Relaxed structures: P42/mbc PdSe(100) on F-43m AlP(111)A

2 cells of PdSe(100) on 12 of AlP(111)A, with [011] along [2-1-1]; the film is strained by −0.5% and −4.8% in the plane and +3.0% along its normal. The learned potential PET-MAD placed the film on the substrate, for up to three pairs of terminations. DFT then relaxed up to 6 Å on each side of the interface, with the rest of the substrate held and the rest of the film rigid, and the same atoms of each slab alone.

The strained slab of P42/mbc PdSe(100) alone (96 Pd and 96 Se atoms), relaxed in r2SCAN+rVV10:
192
Lattice="11.59 6.6915 0 -11.59 6.6915 0 0 0 35.84" pbc="T T F"
Se -5.761 3.825 6.622
Se 5.83 3.825 6.622
Se -5.755 7.174 6.616
Se 5.834 7.174 6.616
Pd -3.626 2.156 6.848
Pd -3.626 8.847 6.848
Pd -3.995 5.498 7.143
Pd 7.595 5.498 7.143
Se 2.561 3.723 7.642
Pd -7.365 5.503 7.598
Pd 4.225 5.503 7.598
Se -9.029 7.283 7.639
Se 2.561 7.283 7.639
Se 2.561 10.415 7.642
Pd 0.196 0.297 7.771
Se -2.286 3.88 7.765
Pd 0.196 4.016 7.774
Pd 0.197 6.988 7.771
Se -2.286 7.119 7.759
Se 9.304 7.119 7.759
Se -2.286 10.572 7.765
Pd 0.196 10.708 7.774
Pd -5.721 8.843 8.467
Pd 5.869 8.843 8.467
Pd 3.064 2.156 9.459
Pd 3.064 8.847 9.459
Se -0.147 0.469 10.14
Se -0.147 3.837 10.143
Se -0.147 7.16 10.14
Se -0.147 10.528 10.143
Se -5.001 3.677 10.242
Pd -2.56 3.849 10.23
Pd -2.558 7.138 10.226
Pd 9.032 7.138 10.226
Se -4.998 7.314 10.236
Se 6.592 7.314 10.236
Se -5.001 10.368 10.242
Pd -2.56 10.541 10.23
Pd -6.535 5.498 10.563
Pd 5.055 5.498 10.563
Pd 1.462 5.499 10.685
Pd 1.462 12.19 10.685
Se 3.274 3.938 11.148
Se -8.317 7.062 11.143
Se 3.273 7.061 11.143
Se 3.274 10.629 11.148
Pd 0.427 2.152 11.73
Pd 0.427 8.843 11.73
Pd -5.411 8.837 12.112
Pd 6.179 8.837 12.112
Se -2.531 3.93 12.713
Se -2.53 7.033 12.707
Se 9.06 7.033 12.707
Se -2.531 10.622 12.713
Pd -4.358 5.48 13.176
Pd 7.232 5.48 13.176
Pd -0.752 5.487 13.313
Pd -0.752 12.178 13.313
Se 0.783 0.638 13.63
Se 0.796 3.664 13.633
Pd 3.233 3.807 13.604
Pd -8.366 7.192 13.598
Pd 3.224 7.192 13.598
Se 0.783 7.329 13.63
Se 0.796 10.356 13.633
Pd 3.233 10.499 13.604
Se -5.928 3.787 13.8
Se 5.662 3.787 13.8
Se -5.933 7.168 13.787
Se 5.657 7.168 13.787
Pd -2.743 2.128 14.357
Pd -2.743 8.819 14.357
Pd 0.25 2.147 15.486
Pd 0.25 8.838 15.486
Se -8.162 7.18 16.043
Se 3.428 7.18 16.043
Se 3.433 3.8 16.054
Se 3.433 10.491 16.054
Se -3.283 3.636 16.211
Pd -5.723 3.776 16.246
Pd 5.867 3.776 16.246
Pd -5.734 7.164 16.24
Pd 5.856 7.164 16.24
Se -3.299 7.305 16.21
Se 8.292 7.305 16.21
Se -3.283 10.327 16.211
Pd -1.754 5.482 16.531
Pd -1.754 12.173 16.531
Pd 1.86 5.488 16.665
Pd 1.859 12.179 16.665
Se 0.03 0.345 17.13
Se 0.03 3.938 17.133
Se 0.03 7.037 17.13
Se 0.03 10.629 17.133
Pd 2.907 2.13 17.727
Pd 2.907 8.821 17.727
Pd -2.886 2.127 18.113
Pd -2.886 8.819 18.113
Se -5.766 3.936 18.707
Se 5.824 3.936 18.707
Se -5.766 7.038 18.709
Se 5.824 7.038 18.709
Pd -3.941 5.489 19.176
Pd 7.649 5.489 19.176
Pd -7.547 5.482 19.31
Pd 4.043 5.482 19.31
Pd 0.061 0.47 19.602
Se 2.511 3.638 19.629
Pd 0.071 3.78 19.595
Pd 0.061 7.162 19.602
Se -9.093 7.306 19.631
Se 2.497 7.306 19.631
Se 2.511 10.33 19.629
Pd 0.071 10.472 19.595
Se -2.362 3.799 19.783
Se -2.366 7.176 19.794
Se 9.224 7.176 19.794
Se -2.362 10.491 19.783
Pd -5.551 8.838 20.355
Pd 6.04 8.838 20.355
Pd 3.051 2.129 21.484
Pd 3.051 8.821 21.484
Se -0.132 3.789 22.041
Se -0.132 10.48 22.041
Se -0.138 0.477 22.051
Se -0.138 7.169 22.051
Se -4.999 3.664 22.206
Pd -2.562 3.813 22.235
Pd -2.572 7.19 22.241
Pd 9.018 7.19 22.241
Se -5.013 7.328 22.209
Se 6.577 7.328 22.209
Se -4.999 10.356 22.206
Pd -2.562 10.505 22.235
Pd -6.544 5.485 22.527
Pd 5.046 5.485 22.527
Pd 1.434 5.482 22.667
Pd 1.434 12.173 22.667
Se 3.264 3.933 23.127
Se -8.324 7.033 23.13
Se 3.267 7.033 23.13
Se 3.264 10.624 23.127
Pd 0.383 2.147 23.728
Pd 0.383 8.838 23.728
Pd -5.411 8.837 24.107
Pd 6.179 8.837 24.107
Se -2.553 3.933 24.697
Se -2.553 7.066 24.702
Se 9.037 7.066 24.702
Se -2.553 10.624 24.697
Pd -4.371 5.5 25.153
Pd 7.219 5.5 25.153
Pd -0.78 5.496 25.288
Pd -0.78 12.187 25.288
Se 0.774 0.611 25.599
Se 0.772 3.683 25.6
Pd 3.229 3.906 25.617
Pd -8.365 7.071 25.623
Pd 3.225 7.071 25.623
Se 0.774 7.302 25.599
Se 0.772 10.375 25.6
Pd 3.229 10.598 25.617
Se -5.942 3.815 25.729
Se 5.648 3.814 25.729
Se -5.949 7.178 25.737
Se 5.641 7.178 25.737
Pd -2.736 2.156 26.385
Pd -2.736 8.847 26.385
Pd 0.019 2.145 27.362
Pd 0.02 8.837 27.362
Se 3.539 3.889 28.083
Pd -5.555 4.08 28.112
Pd 6.035 4.08 28.112
Pd -5.563 6.918 28.121
Pd 6.027 6.918 28.121
Se -8.068 7.093 28.095
Se 3.522 7.093 28.095
Se 3.539 10.58 28.083
Se -3.187 3.722 28.226
Pd -1.535 5.509 28.237
Se -3.193 7.288 28.229
Se 8.397 7.288 28.229
Se -3.187 10.414 28.226
Pd -1.535 12.201 28.237
Pd 1.804 5.478 28.652
Pd 1.804 12.17 28.652
Pd 2.142 2.158 28.911
Pd 2.142 8.849 28.911
Se 0.095 0.486 29.243
Se 0.058 3.808 29.231
Se 0.095 7.177 29.243
Se 0.058 10.5 29.231

The interface (84 Al, 84 P, 96 Pd and 96 Se atoms), relaxed in r2SCAN+rVV10:
360
Lattice="11.59 6.6915 0 -11.59 6.6915 0 0 0 57.6" pbc="T T F"
Al 1.93 1.121 6.665
Al -1.933 7.813 6.665
Al 5.793 7.813 6.665
P -5.798 5.577 7.392
P 1.929 5.577 7.392
P 9.656 5.577 7.392
P 0.089 2.178 7.559
P 3.769 2.177 7.564
P -9.66 5.691 7.56
P -1.933 5.691 7.56
P 5.793 5.691 7.56
P -3.774 8.869 7.559
P -0.095 8.868 7.564
P 3.952 8.869 7.559
P 7.632 8.868 7.564
Al -1.936 3.353 8.083
Al 5.791 3.353 8.083
Al 1.928 10.044 8.083
Al -5.797 3.514 8.438
Al 1.929 3.514 8.438
Al -7.583 6.609 8.44
Al -4.009 6.61 8.437
Al 0.143 6.609 8.44
Al 3.718 6.61 8.437
Al 7.87 6.609 8.44
Al 11.445 6.61 8.437
Al -1.934 10.205 8.438
P -1.932 3.346 10.551
P 5.795 3.346 10.551
P 1.931 10.038 10.551
P -5.794 3.352 10.778
P 1.932 3.352 10.778
P -7.721 6.689 10.778
P -3.869 6.688 10.777
P 0.006 6.689 10.778
P 3.858 6.688 10.777
P 7.733 6.689 10.778
P 11.585 6.688 10.777
P -1.931 10.043 10.778
Al -1.932 1.115 11.501
Al 1.932 1.115 11.501
Al -7.727 4.461 11.501
Al -3.863 4.461 11.501
Al 0 4.461 11.501
Al 3.863 4.461 11.501
Al 7.727 4.461 11.501
Al -5.795 7.807 11.501
Al -1.932 7.807 11.501
Al 1.932 7.807 11.501
Al 5.795 7.807 11.501
Al 0 11.152 11.501
P -1.932 1.115 13.867
P 1.932 1.115 13.867
P -7.727 4.461 13.867
P -3.863 4.461 13.867
P 0 4.461 13.867
P 3.863 4.461 13.867
P 7.727 4.461 13.867
P -5.795 7.807 13.867
P -1.932 7.807 13.867
P 1.932 7.807 13.867
P 5.795 7.807 13.867
P 0 11.152 13.867
Al -3.863 2.231 14.655
Al 0 2.231 14.655
Al 3.863 2.231 14.655
Al -9.658 5.576 14.655
Al -5.795 5.576 14.655
Al -1.932 5.576 14.655
Al 1.932 5.576 14.655
Al 5.795 5.576 14.655
Al 9.658 5.576 14.655
Al -3.863 8.922 14.655
Al 0 8.922 14.655
Al 3.863 8.922 14.655
P -3.863 2.231 17.021
P 0 2.231 17.021
P 3.863 2.231 17.021
P -9.658 5.576 17.021
P -5.795 5.576 17.021
P -1.932 5.576 17.021
P 1.932 5.576 17.021
P 5.795 5.576 17.021
P 9.658 5.576 17.021
P -3.863 8.922 17.021
P 0 8.922 17.021
P 3.863 8.922 17.021
Al 0 0 17.81
Al -5.795 3.346 17.81
Al -1.932 3.346 17.81
Al 1.932 3.346 17.81
Al 5.795 3.346 17.81
Al -7.727 6.692 17.81
Al -3.863 6.691 17.81
Al 0 6.691 17.81
Al 3.863 6.692 17.81
Al 7.727 6.691 17.81
Al -1.932 10.037 17.81
Al 1.932 10.037 17.81
P 0 0 20.176
P -5.795 3.346 20.176
P -1.932 3.346 20.176
P 1.932 3.346 20.176
P 5.795 3.346 20.176
P -7.727 6.692 20.176
P -3.863 6.691 20.176
P 0 6.691 20.176
P 3.863 6.692 20.176
P 7.727 6.691 20.176
P -1.932 10.037 20.176
P 1.932 10.037 20.176
Al -1.932 1.115 20.964
Al 1.932 1.115 20.964
Al -7.727 4.461 20.964
Al -3.863 4.461 20.964
Al 0 4.461 20.964
Al 3.863 4.461 20.964
Al 7.727 4.461 20.964
Al -5.795 7.807 20.964
Al -1.932 7.807 20.964
Al 1.932 7.807 20.964
Al 5.795 7.807 20.964
Al 0 11.152 20.964
P -1.944 1.137 23.327
P -3.859 4.467 23.33
P 3.815 4.505 23.305
P -5.783 7.786 23.292
P 1.935 7.769 23.309
P 5.842 7.857 23.271
P -3.928 11.101 23.339
P 3.777 11.147 23.348
P -0.017 11.177 23.291
P 1.893 1.103 23.364
P -1.966 7.798 23.37
P -0.082 4.429 23.488
Al 3.873 2.245 23.959
Al 5.756 5.649 24.034
Al 9.6 5.569 24.027
Al 0.009 8.936 23.993
Al -5.837 5.542 24.055
Al 3.889 8.883 24.055
Al -3.845 2.261 24.157
Al 1.878 5.566 24.171
Al -0.028 2.155 24.262
Al -2.024 5.614 24.282
Al -3.902 8.875 24.256
Al 1.854 12.276 24.261
P -5.48 5.653 26.305
P 9.883 5.833 26.264
P -7.556 8.963 26.253
P 0.101 9.078 26.298
P 5.69 5.874 26.367
P 4.034 8.719 26.399
P 1.929 5.623 26.573
P 7.675 8.917 26.565
P -9.522 5.595 26.673
P -3.794 9.04 26.663
P 0.026 2.278 26.84
Al 5.863 3.613 26.891
P -1.963 5.636 26.868
Al -7.424 6.697 27.033
Al 2.169 9.986 26.981
Al -1.813 10.333 27.026
Al -5.842 3.523 27.133
Al 7.853 6.594 27.068
Al 2.218 3.298 27.276
Al 0.021 7.015 27.355
Pd 3.814 6.685 27.544
Al -2.116 3.283 27.564
Pd 0.047 4.542 27.871
Se -0.095 0.766 28.803
Se -3.339 6.349 28.932
Pd -4.684 8.335 29
Pd 0.968 12 28.972
Se 2.807 2.168 29.349
Se 5.744 3.776 29.264
Se -6.516 4.569 29.318
Se 8.462 5.619 29.266
Pd -7.34 6.882 29.413
Se -0.73 8.106 29.41
Se 2.201 9.912 29.376
Pd -1.61 10.39 29.411
Pd -4.141 4.182 29.644
Pd 9.235 7.902 29.555
Pd 3.47 4.484 29.661
Pd 1.625 7.587 29.741
Se -1.813 3.543 30.114
Se 3.977 6.877 30.146
Se 1.199 5.221 30.183
Se 6.978 8.544 30.27
Pd 0.955 1.807 30.806
Pd 6.8 5.139 30.942
Pd -1.927 6.76 31.024
Pd 3.867 10.173 31.16
Se -4.963 8.324 31.615
Se 0.759 11.796 31.627
Se -7.697 6.795 31.934
Se -1.936 10.192 31.938
Pd -5.407 6.003 32.201
Pd 0.348 9.409 32.223
Pd -7.19 9.09 32.448
Pd -1.423 12.482 32.471
Se -0.653 1.362 32.634
Pd -2.044 3.352 32.634
Pd 0.968 5.077 32.641
Pd 3.801 6.742 32.627
Se 2.022 2.857 32.749
Se 5.135 4.691 32.678
Pd 6.842 8.465 32.683
Se -3.146 5.514 32.781
Se 7.83 6.26 32.808
Se -0.32 7.171 32.828
Se 2.62 8.879 32.82
Se -6.058 3.807 32.858
Pd -9.221 5.73 33.424
Pd -3.417 9.056 33.42
Pd 0.893 1.602 34.526
Pd 6.689 4.948 34.526
Se -2.131 3.526 35.083
Se 0.733 5.186 35.094
Se 3.664 6.871 35.083
Se 6.528 8.531 35.094
Se -4.455 7.8 35.25
Se 1.34 11.146 35.25
Pd -6.299 3.936 35.286
Pd -3.359 5.62 35.28
Se -7.641 5.979 35.251
Pd -0.504 7.282 35.286
Pd 2.436 8.966 35.28
Se -1.846 9.325 35.251
Pd -6.807 8.226 35.571
Pd -1.012 11.572 35.571
Pd 2.982 4.667 35.705
Pd 8.777 8.013 35.705
Se -0.556 0.511 36.17
Se 2.554 2.308 36.173
Se 5.239 3.857 36.17
Se 8.35 5.654 36.173
Pd -0.45 3.894 36.767
Pd 5.345 7.24 36.767
Pd -9.146 5.569 37.153
Pd -3.351 8.915 37.153
Se -6.139 3.978 37.747
Se -3.453 5.529 37.749
Se -0.344 7.324 37.747
Se 2.342 8.875 37.749
Pd -5.707 6.336 38.216
Pd 0.088 9.681 38.216
Pd -3.909 3.21 38.35
Pd 1.886 6.555 38.35
Pd -0.464 0.601 38.642
Pd 2.398 2.264 38.635
Pd 5.331 3.947 38.642
Pd 8.193 5.61 38.635
Se -1.556 2.782 38.671
Se 1.055 4.306 38.669
Se 4.239 6.128 38.671
Se 6.85 7.652 38.669
Se -7.96 6.859 38.823
Se -5.033 8.543 38.834
Se -2.165 10.204 38.823
Se 0.762 11.889 38.834
Pd -2.001 6.616 39.396
Pd 3.794 9.962 39.396
Pd -0.522 4.019 40.525
Pd 5.273 7.365 40.525
Se -0.359 0.432 41.091
Se 2.506 2.093 41.081
Se 5.436 3.778 41.091
Se 8.301 5.439 41.081
Se -6.758 4.507 41.246
Se -3.578 6.327 41.249
Se -0.963 7.853 41.246
Se 2.217 9.673 41.249
Pd -7.848 6.692 41.275
Pd -4.918 8.372 41.281
Pd -2.053 10.038 41.275
Pd 0.877 11.718 41.281
Pd -4.409 4.079 41.568
Pd 1.386 7.425 41.568
Pd 3.19 4.296 41.707
Pd 8.985 7.642 41.707
Se -2.178 3.312 42.17
Se 0.933 5.106 42.167
Se 3.617 6.658 42.17
Se 6.728 8.452 42.167
Pd 0.827 1.718 42.768
Pd 6.622 5.064 42.768
Pd -2.072 6.736 43.147
Pd 3.723 10.082 43.147
Se -7.762 6.777 43.747
Se -5.075 8.33 43.742
Se -1.966 10.123 43.747
Se 0.72 11.675 43.742
Pd -5.506 5.97 44.211
Pd 0.289 9.316 44.211
Pd -7.303 9.097 44.348
Pd -1.508 12.442 44.348
Pd -2.019 3.354 44.633
Pd 0.84 5.016 44.639
Pd 3.776 6.7 44.633
Pd 6.635 8.362 44.639
Se -0.68 1.309 44.665
Se 1.935 2.834 44.668
Se 5.115 4.655 44.665
Se 7.73 6.18 44.668
Se -6.187 3.764 44.835
Se -3.257 5.45 44.822
Se -0.392 7.11 44.835
Se 2.539 8.795 44.822
Pd -9.217 5.692 45.392
Pd -3.422 9.038 45.392
Pd 0.909 1.578 46.462
Pd 6.704 4.924 46.462
Se -2.078 3.542 47.097
Se 0.7 5.154 47.103
Se 3.717 6.888 47.097
Se 6.495 8.5 47.103
Se -7.622 5.965 47.222
Se -4.443 7.789 47.22
Se -1.827 9.31 47.222
Se 1.352 11.135 47.22
Pd -6.305 3.902 47.3
Pd -3.309 5.621 47.291
Pd -0.509 7.248 47.3
Pd 2.486 8.966 47.291
Pd -6.792 8.202 47.463
Pd -0.997 11.548 47.463
Pd 2.964 4.711 47.717
Pd 8.759 8.056 47.717
Se -0.557 0.48 48.021
Se 2.582 2.302 48.031
Se 5.238 3.825 48.021
Se 8.377 5.648 48.031
Pd -0.361 3.772 48.855
Pd 5.434 7.118 48.855
Pd -9.295 5.835 49.02
Pd -3.5 9.181 49.02
Se -6.048 3.764 49.748
Se -3.323 5.335 49.74
Se -0.253 7.109 49.748
Se 2.472 8.68 49.74
Pd -3.69 2.833 50.165
Pd -5.586 6.115 50.215
Pd 2.105 6.178 50.165
Pd 0.209 9.461 50.215
Pd -0.125 0.405 50.383
Pd 2.427 1.88 50.389
Pd 5.67 3.751 50.383
Pd 8.222 5.226 50.389
Se -1.369 2.459 50.704
Se 1.269 3.981 50.712
Se 4.426 5.805 50.704
Se 7.064 7.326 50.712
Pd -2.479 7.416 50.767
Pd 3.316 10.762 50.767
Se -7.85 6.548 50.987
Se -4.834 8.288 50.993
Se -2.055 9.894 50.987
Se 0.961 11.633 50.993
